Relaxed surfaces of TiRhAl5 (P4/mmm)

Miller indices refer to the conventional cell with roughly a = 4.1 Å, c = 6.6 Å. A slab's termination, or an adsorbate's site, needn't be the most stable one. Unless it was free, the lattice is the bulk crystal's, which may come from another functional.

A (001) slab (20 Al, 4 Rh and 4 Ti atoms), relaxed in RPBE with the first 18 atoms held:
28
Lattice="5.898 0 0 0 5.898 0 0 0 26.1263" pbc="T T F"
Al 1.967 0.982 6.19
Al 4.916 1.967 6.19
Al 0.982 3.931 6.19
Al 3.931 4.916 6.19
Rh 0 0 7.438
Rh 2.949 2.949 7.438
Al 4.38 1.431 8.886
Al 1.431 1.518 8.886
Al 4.467 4.38 8.886
Al 1.518 4.467 8.886
Ti 0 0 10.845
Al 2.949 0 10.845
Al 0 2.949 10.845
Ti 2.949 2.949 10.845
Al 1.474 1.474 12.782
Al 4.423 1.474 12.782
Al 1.474 4.423 12.782
Al 4.423 4.423 12.782
Rh 0 0 14.177
Rh 2.949 2.949 14.177
Al 1.474 1.475 15.612
Al 4.423 1.474 15.612
Al 1.475 4.424 15.612
Al 4.424 4.423 15.612
Ti 0 0 17.39
Ti 2.949 2.949 17.39
Al 2.949 0 17.605
Al 0 2.949 17.605

A (001) slab with CO added as an adsorbate (20 Al, 1 C, 1 O, 4 Rh and 4 Ti atoms), relaxed in RPBE with the first 18 atoms held:
30
Lattice="5.898 0 0 0 5.898 0 0 0 26.1263" pbc="T T F"
Al 1.967 0.982 6.19
Al 4.916 1.967 6.19
Al 0.982 3.931 6.19
Al 3.931 4.916 6.19
Rh 0 0 7.438
Rh 2.949 2.949 7.438
Al 4.38 1.431 8.886
Al 1.431 1.518 8.886
Al 4.467 4.38 8.886
Al 1.518 4.467 8.886
Ti 0 0 10.845
Al 2.949 0 10.845
Al 0 2.949 10.845
Ti 2.949 2.949 10.845
Al 1.474 1.474 12.782
Al 4.423 1.474 12.782
Al 1.474 4.423 12.782
Al 4.423 4.423 12.782
Rh 0 0 14.18
Rh 2.949 2.949 14.172
Al 1.478 1.478 15.613
Al 4.42 1.478 15.613
Al 1.478 4.42 15.613
Al 4.42 4.42 15.613
Ti 0 0 17.378
Ti 2.949 2.948 17.457
Al 2.949 0 17.606
Al 0 2.949 17.606
C 2.949 2.944 19.562
O 2.949 2.94 20.722

A (001) slab with CO added as an adsorbate (20 Al, 1 C, 1 O, 4 Rh and 4 Ti atoms), relaxed in RPBE with the first 18 atoms held:
30
Lattice="5.898 0 0 0 5.898 0 0 0 26.1263" pbc="T T F"
Al 1.967 0.982 6.19
Al 4.916 1.967 6.19
Al 0.982 3.931 6.19
Al 3.931 4.916 6.19
Rh 0 0 7.438
Rh 2.949 2.949 7.438
Al 4.38 1.431 8.886
Al 1.431 1.518 8.886
Al 4.467 4.38 8.886
Al 1.518 4.467 8.886
Ti 0 0 10.845
Al 2.949 0 10.845
Al 0 2.949 10.845
Ti 2.949 2.949 10.845
Al 1.474 1.474 12.782
Al 4.423 1.474 12.782
Al 1.474 4.423 12.782
Al 4.423 4.423 12.782
Rh 0.016 0.004 14.188
Rh 2.929 2.946 14.2
Al 1.467 1.484 15.638
Al 4.416 1.451 15.553
Al 4.453 4.387 15.554
Al 1.484 4.431 15.664
Ti 5.805 0.043 17.385
Ti 3.066 2.831 17.433
Al 2.977 5.808 17.642
Al 5.863 3.07 17.752
C 1.515 1.349 17.852
O 1.499 2.503 18.734
